Relaxed structures from a DFT study of one Cu atom on free-standing monolayer 1H-WS2 with one S vacancy in the upper face

They can include metastable forms and reference structures, such as a clean host or a free molecule. Learned potentials proposed many of the starting structures, and made any amorphous part.

A slab (CuS53W27, net moment 1 μB), relaxed in r2SCAN+rVV10:
81
Lattice="14.2655 8.2362 0 -14.2655 8.2362 0 0 0 17" pbc="T T F"
S -1.603 2.778 6.82
S 11.086 8.241 6.84
S 14.254 8.228 6.812
S -1.593 13.712 6.833
S 1.608 13.693 6.816
S -4.761 2.748 6.881
S 1.591 2.734 6.853
S 4.75 2.743 6.901
S -9.501 5.487 6.877
S -6.342 5.496 6.89
S -3.18 5.505 6.881
S 0 5.504 6.874
S 3.174 5.481 6.895
S 6.341 5.486 6.902
S 9.511 5.492 6.889
S -11.107 8.248 6.856
S -7.936 8.244 6.897
S -4.764 8.245 6.898
S -1.591 8.242 6.886
S 1.59 8.233 6.887
S 4.762 8.226 6.898
S 7.929 8.235 6.891
S -6.346 10.984 6.902
S -3.173 10.982 6.888
S -0.001 10.973 6.876
S 3.18 10.966 6.88
S 6.344 10.975 6.889
W 0.041 14.622 8.344
W 1.53 0.894 8.393
W -1.567 0.963 8.353
W -0.011 3.649 8.412
W -3.166 3.666 8.433
W -1.589 6.409 8.443
W 1.585 6.402 8.449
W 0.001 9.15 8.446
W 9.526 9.154 8.44
W -1.578 11.906 8.434
W 1.591 11.896 8.429
W 4.755 11.893 8.444
W 3.15 14.639 8.413
W -3.14 14.658 8.419
W 3.154 3.645 8.454
W -6.34 3.663 8.45
W 6.336 3.659 8.467
W -7.931 6.408 8.451
W -4.759 6.41 8.455
W 4.755 6.398 8.463
W 7.932 6.408 8.457
W -9.534 9.147 8.456
W 3.173 9.147 8.454
W 6.347 9.149 8.458
W -6.35 9.155 8.464
W -3.171 9.158 8.456
W -4.751 11.901 8.456
S -4.745 2.747 10.004
S -1.56 2.724 9.981
S 1.529 2.695 9.986
S 4.738 2.737 10.023
S -6.345 5.492 10.016
S -3.167 5.487 10.008
S -0.005 5.473 9.995
S 3.158 5.477 10.019
S 6.346 5.491 10.026
S 9.543 5.509 10.002
S -11.176 8.218 9.984
S -7.946 8.233 10.02
S -4.757 8.24 10.021
S -1.582 8.236 10.012
S 1.583 8.233 10.013
S 4.758 8.234 10.021
S 7.948 8.24 10.016
S 11.178 8.254 9.97
S -6.337 10.987 10.026
S -3.156 10.997 10.014
S 0.005 10.989 9.999
S 3.167 10.987 10.007
S 6.34 10.985 10.015
S 4.734 13.733 9.996
S -1.53 13.783 9.968
S 1.571 13.757 9.977
Cu -0.063 16.425 10.188

A slab (CuS53W27, net moment 1 μB), relaxed in r2SCAN+rVV10:
81
Lattice="14.2655 8.2362 0 -14.2655 8.2362 0 0 0 17" pbc="T T F"
S -0.001 0.012 6.812
S -1.599 2.778 6.838
S 1.597 2.779 6.837
S -1.61 13.719 6.816
S 1.607 13.72 6.817
S -4.755 2.767 6.895
S 4.754 2.767 6.895
S -9.508 5.513 6.884
S -6.344 5.513 6.898
S -3.18 5.515 6.889
S -0.001 5.528 6.871
S 3.178 5.515 6.888
S 6.342 5.513 6.898
S 9.505 5.513 6.884
S -11.106 8.27 6.854
S -7.938 8.263 6.897
S -4.768 8.257 6.898
S -1.594 8.259 6.882
S 1.592 8.259 6.882
S 4.766 8.257 6.898
S 7.936 8.263 6.898
S 11.104 8.27 6.854
S -6.349 11.002 6.896
S -3.182 10.994 6.88
S -0.001 10.992 6.869
S 3.18 10.994 6.88
S 6.347 11.002 6.897
W -0.002 14.628 8.33
W -1.534 0.962 8.38
W 1.532 0.964 8.379
W -3.16 3.679 8.447
W -0.001 3.676 8.413
W 3.158 3.68 8.446
W -11.125 6.433 8.416
W -1.588 6.429 8.444
W 1.586 6.429 8.444
W 11.123 6.433 8.416
W -0.001 9.171 8.44
W -4.755 11.919 8.449
W -1.587 11.919 8.424
W 1.584 11.919 8.424
W 4.752 11.919 8.45
W -6.338 3.683 8.461
W 6.336 3.683 8.461
W -7.935 6.431 8.457
W -4.759 6.427 8.46
W 4.757 6.427 8.46
W 7.932 6.431 8.457
W -9.536 9.174 8.452
W -6.352 9.174 8.463
W -3.175 9.174 8.452
W 3.173 9.174 8.452
W 6.35 9.174 8.463
W 9.534 9.174 8.452
S -1.541 2.741 9.989
S 1.54 2.742 9.989
S -4.741 2.765 10.017
S 4.739 2.765 10.016
S -9.542 5.525 10
S -6.347 5.515 10.024
S -3.163 5.507 10.014
S -0.001 5.501 9.994
S 3.161 5.508 10.014
S 6.345 5.515 10.023
S 9.539 5.525 9.999
S -11.188 8.26 9.977
S -7.951 8.259 10.021
S -4.759 8.26 10.021
S -1.584 8.258 10.009
S 1.581 8.258 10.009
S 4.757 8.26 10.021
S 7.948 8.259 10.021
S 11.186 8.259 9.977
S -6.34 11.009 10.021
S -3.161 11.013 10.007
S -0.001 11.009 9.991
S 3.159 11.013 10.007
S 6.338 11.009 10.022
S -1.548 13.784 9.967
S 1.545 13.785 9.967
Cu 0 16.43 10.188

A slab (CuS53W27, net moment 1 μB), relaxed in r2SCAN+rVV10:
81
Lattice="14.2655 8.2362 0 -14.2655 8.2362 0 0 0 17" pbc="T T F"
Cu -1.635 0.943 6.292
S -14.226 8.213 7.389
S 1.607 2.726 7.513
S -4.779 2.758 7.534
S -1.599 2.836 7.451
S -9.499 5.483 7.547
S 11.009 8.202 7.451
S -11.079 8.252 7.506
S -1.558 13.716 7.513
S 1.579 13.704 7.506
S -6.342 5.502 7.567
S -3.18 5.516 7.558
S 0.013 5.506 7.556
S 3.173 5.488 7.574
S 6.334 5.485 7.58
S -7.923 8.244 7.573
S -4.756 8.247 7.585
S -1.584 8.243 7.58
S 1.587 8.239 7.583
S 4.745 8.231 7.585
S 7.897 8.231 7.557
S -9.503 10.983 7.572
S -6.342 10.978 7.583
S -3.167 10.979 7.574
S 0.001 10.973 7.572
S 3.164 10.975 7.573
S 6.329 10.977 7.567
S -4.763 13.707 7.555
W -1.573 0.907 8.977
W -12.722 9.074 9.02
W 0.044 14.716 9.02
W 0.008 3.626 9.068
W 3.162 3.641 9.117
W -6.345 3.662 9.118
W -3.18 3.655 9.086
W -11.111 6.414 9.074
W -7.933 6.409 9.127
W -4.757 6.408 9.136
W -1.583 6.398 9.125
W 1.587 6.399 9.136
W 4.751 6.398 9.146
W 7.932 6.407 9.125
W -9.528 9.148 9.123
W -6.346 9.152 9.148
W -3.166 9.157 9.147
W 0.001 9.153 9.144
W 3.166 9.155 9.148
W 6.337 9.15 9.136
W 9.51 9.161 9.086
W -7.927 11.894 9.144
W -4.749 11.898 9.136
W -1.573 11.913 9.118
W 1.578 11.913 9.123
W 4.748 11.901 9.127
W -3.137 14.651 9.068
S 1.535 2.638 10.625
S -1.556 2.659 10.6
S -11.189 8.218 10.647
S 11.184 8.252 10.6
S -1.518 13.823 10.625
S 1.553 13.816 10.647
S -4.742 2.737 10.664
S 4.735 2.734 10.695
S -0.001 5.44 10.669
S -9.541 5.507 10.671
S -6.348 5.487 10.691
S -3.163 5.463 10.68
S 3.158 5.462 10.7
S 6.351 5.492 10.702
S 9.553 5.516 10.668
S -7.951 8.233 10.698
S -4.754 8.235 10.708
S -1.582 8.225 10.703
S 1.582 8.229 10.708
S 4.755 8.235 10.708
S 7.952 8.243 10.68
S -6.336 10.986 10.708
S -3.152 11.005 10.7
S -0.001 11.003 10.695
S 3.159 11.004 10.698
S 6.339 10.988 10.691

A slab (CuS53W27, net moment 1 μB), relaxed in r2SCAN+rVV10:
81
Lattice="14.2655 8.2362 0 -14.2655 8.2362 0 0 0 17" pbc="T T F"
Cu 12.629 7.29 6.255
S 0.015 0.01 7.42
S -1.605 2.779 7.515
S 11.061 8.264 7.512
S -1.577 13.685 7.514
S 1.604 13.694 7.516
S 1.604 2.733 7.559
S 4.757 2.747 7.615
S -4.775 2.766 7.589
S -9.496 5.486 7.586
S -6.344 5.5 7.611
S -3.18 5.501 7.6
S 0.003 5.505 7.586
S 3.174 5.482 7.614
S 6.334 5.486 7.62
S 9.501 5.485 7.585
S -7.931 8.244 7.614
S -4.764 8.237 7.621
S -1.589 8.234 7.609
S 1.591 8.229 7.612
S 4.751 8.228 7.621
S 7.904 8.237 7.599
S -11.096 8.258 7.559
S -6.347 10.979 7.62
S -3.18 10.964 7.599
S 0.008 10.955 7.591
S 3.173 10.968 7.602
S 6.335 10.979 7.609
W -1.522 0.95 9.017
W 0.064 14.681 9.018
W 1.506 0.868 9.074
W -0.008 3.64 9.108
W -3.164 3.652 9.14
W 11.121 6.421 9.1
W 9.505 9.168 9.134
W -1.574 11.885 9.135
W 1.581 11.907 9.142
W 3.149 14.646 9.109
W 3.158 3.641 9.165
W -6.345 3.666 9.167
W 6.337 3.659 9.184
W -7.935 6.41 9.169
W -4.757 6.405 9.178
W -1.586 6.399 9.162
W 1.584 6.396 9.17
W 4.751 6.398 9.185
W 7.934 6.41 9.164
W 0.002 9.145 9.168
W -9.533 9.151 9.165
W -6.349 9.152 9.185
W -3.172 9.151 9.176
W 3.168 9.15 9.179
W 6.339 9.15 9.176
W -4.747 11.902 9.164
W 4.748 11.9 9.163
S 11.2 8.263 10.625
S -1.509 13.805 10.625
S -4.744 2.738 10.714
S -1.539 2.672 10.668
S 1.52 2.654 10.677
S 4.735 2.734 10.739
S -6.349 5.492 10.736
S -3.161 5.468 10.726
S -0.004 5.451 10.708
S 3.155 5.466 10.739
S 6.352 5.494 10.742
S 9.561 5.52 10.7
S -11.206 8.225 10.678
S -7.954 8.235 10.739
S -4.756 8.236 10.744
S -1.583 8.228 10.733
S 1.581 8.228 10.737
S 4.754 8.235 10.744
S 7.953 8.244 10.725
S -6.331 10.99 10.742
S -3.15 11.002 10.725
S -0.001 10.996 10.715
S 3.155 11.001 10.726
S 6.334 10.988 10.733
S 4.719 13.744 10.708
S 1.545 13.805 10.67

A slab (CuS53W27, net moment 1 μB), relaxed in r2SCAN+rVV10:
81
Lattice="14.2655 8.2362 0 -14.2655 8.2362 0 0 0 17" pbc="T T F"
Cu -0.009 1.881 6.253
S -0.015 16.448 7.421
S 1.62 2.728 7.535
S -1.631 2.787 7.496
S -11.079 8.241 7.535
S 11.054 8.229 7.513
S 1.577 13.701 7.548
S -6.343 5.499 7.607
S -3.186 5.517 7.596
S 0.002 5.503 7.585
S 3.179 5.497 7.606
S 6.34 5.489 7.617
S -7.923 8.243 7.61
S -4.757 8.249 7.624
S -1.587 8.245 7.619
S 1.585 8.238 7.62
S 4.751 8.234 7.623
S 7.911 8.233 7.601
S -9.491 10.983 7.605
S -6.335 10.982 7.621
S -3.164 10.984 7.617
S -0.002 10.974 7.613
S 3.164 10.972 7.611
S 6.331 10.974 7.608
S 9.479 10.988 7.583
S -4.759 13.718 7.595
S -1.562 13.717 7.565
S 4.77 13.714 7.584
W 12.682 9.131 8.998
W -0.011 3.632 9.1
W 3.179 3.65 9.147
W -3.19 3.662 9.129
W 11.12 6.427 9.114
W -12.716 9.039 9.05
W 9.52 9.152 9.135
W 3.159 14.645 9.11
W 0.05 14.719 9.068
W -7.934 6.408 9.165
W -4.759 6.411 9.176
W -1.586 6.398 9.162
W 1.584 6.393 9.167
W 4.753 6.401 9.182
W 7.934 6.408 9.168
W -9.532 9.147 9.156
W 6.341 9.149 9.178
W -6.346 9.154 9.186
W -3.168 9.159 9.187
W 0 9.152 9.183
W 3.167 9.152 9.185
W -7.922 11.894 9.18
W -4.747 11.904 9.177
W -1.572 11.914 9.164
W 1.579 11.909 9.162
W 4.748 11.897 9.166
W 7.917 11.898 9.163
S 1.538 2.631 10.632
S -1.564 2.661 10.632
S -4.745 2.739 10.709
S 4.736 2.736 10.728
S -0.004 5.434 10.7
S -6.35 5.49 10.732
S -3.167 5.466 10.722
S 3.159 5.46 10.733
S 6.349 5.492 10.741
S 9.551 5.518 10.713
S -11.192 8.21 10.685
S -7.954 8.236 10.733
S -4.757 8.238 10.747
S -1.583 8.223 10.741
S 1.582 8.222 10.742
S 4.757 8.233 10.746
S 7.954 8.241 10.726
S 11.193 8.253 10.653
S -6.335 10.989 10.746
S -3.154 11.007 10.743
S 0.002 11 10.737
S 3.16 10.999 10.737
S 6.336 10.986 10.734
S 4.726 13.74 10.71
S -1.516 13.827 10.669
S 1.556 13.811 10.686
